Relaxed crystal structures

Rb2Au3Ga2 (P21/c), relaxed in r2SCAN:
{"group": "P2_1/c", "cell": {"a": 6.996, "b": 7.086, "c": 8.795, "beta": 110.35}, "sites": [["Rb", "4e", 0.1892, 0.0841, 0.3987], ["Au", "2a", 0, 0, 0], ["Au", "4e", 0.4212, 0.6798, 0.2787], ["Ga", "4e", 0.3641, 0.592, 0.5471]]}

Y3Au4Ga7 (C2/m), relaxed in r2SCAN:
{"group": "C2/m", "cell": {"a": 16.06, "b": 4.305, "c": 9.7, "beta": 127.29}, "sites": [["Y", "2a", 0, 0, 0], ["Y", "4i", 0.3126, 0, 0.31], ["Au", "4i", 0.1367, 0, 0.4088], ["Au", "4i", 0.3485, 0, 0.9791], ["Ga", "2c", 0, 0, 0.5], ["Ga", "4i", 0.1503, 0, 0.8717], ["Ga", "4i", 0.3299, 0, 0.7006], ["Ga", "4i", 0.4945, 0, 0.7005]]}

Ba2Au7Ga12 (P-3), relaxed in r2SCAN:
{"group": "P-3", "cell": {"a": 10.468, "c": 4.446}, "sites": [["Ba", "2d", "1/3", "2/3", 0.2453], ["Au", "1a", 0, 0, 0], ["Au", "6g", 0.0901, 0.3982, 0.728], ["Ga", "6g", 0.0683, 0.6372, 0.7647], ["Ga", "6g", 0.128, 0.2607, 0.2424]]}

PtAu3Ga8 (Pm-3m), relaxed in r2SCAN:
{"group": "Pm-3m", "cell": {"a": 6.066}, "sites": [["Pt", "1a", 0, 0, 0], ["Au", "3c", 0, 0.5, 0.5], ["Ga", "8g", 0.2448, 0.2448, 0.2448]]}

Ca4Au3Ga (Pmm2), relaxed in r2SCAN:
{"group": "Pmm2", "cell": {"a": 4.004, "b": 4.555, "c": 11.112}, "sites": [["Ca", "1a", 0, 0, 0], ["Ca", "1b", 0, 0.5, 0.2866], ["Ca", "1c", 0.5, 0, 0.4991], ["Ca", "1d", 0.5, 0.5, 0.7815], ["Au", "1a", 0, 0, 0.7217], ["Au", "1b", 0, 0.5, 0.5619], ["Au", "1c", 0.5, 0, 0.2098], ["Ga", "1d", 0.5, 0.5, 0.0725]]}

YAu3Ga (Pnma), relaxed in r2SCAN:
{"group": "Pnma", "cell": {"a": 8.984, "b": 4.74, "c": 9.15}, "sites": [["Y", "4c", 0.2362, 0.25, 0.0021], ["Au", "4c", 0.0734, 0.25, 0.3966], ["Au", "4c", 0.392, 0.25, 0.3443], ["Au", "4c", 0.3961, 0.25, 0.6565], ["Ga", "4c", 0.1117, 0.25, 0.6728]]}

Y3Au4Ga7 (Immm), relaxed in r2SCAN:
{"group": "Immm", "cell": {"a": 4.35, "b": 9.558, "c": 12.745}, "sites": [["Y", "2a", 0, 0, 0], ["Y", "4i", 0, 0, 0.3082], ["Ga", "2d", 0.5, 0, 0.5], ["Ga", "4h", 0, 0.2063, 0.5], ["Au", "8l", 0, 0.2751, 0.1385], ["Ga", "8l", 0, 0.3692, 0.3365]]}

Ca3Au4Ga7 (Immm), relaxed in r2SCAN:
{"group": "Immm", "cell": {"a": 4.419, "b": 9.504, "c": 13.004}, "sites": [["Ca", "2a", 0, 0, 0], ["Ca", "4i", 0, 0, 0.3058], ["Ga", "2d", 0.5, 0, 0.5], ["Ga", "4h", 0, 0.2069, 0.5], ["Au", "8l", 0, 0.2742, 0.1314], ["Ga", "8l", 0, 0.3623, 0.3283]]}
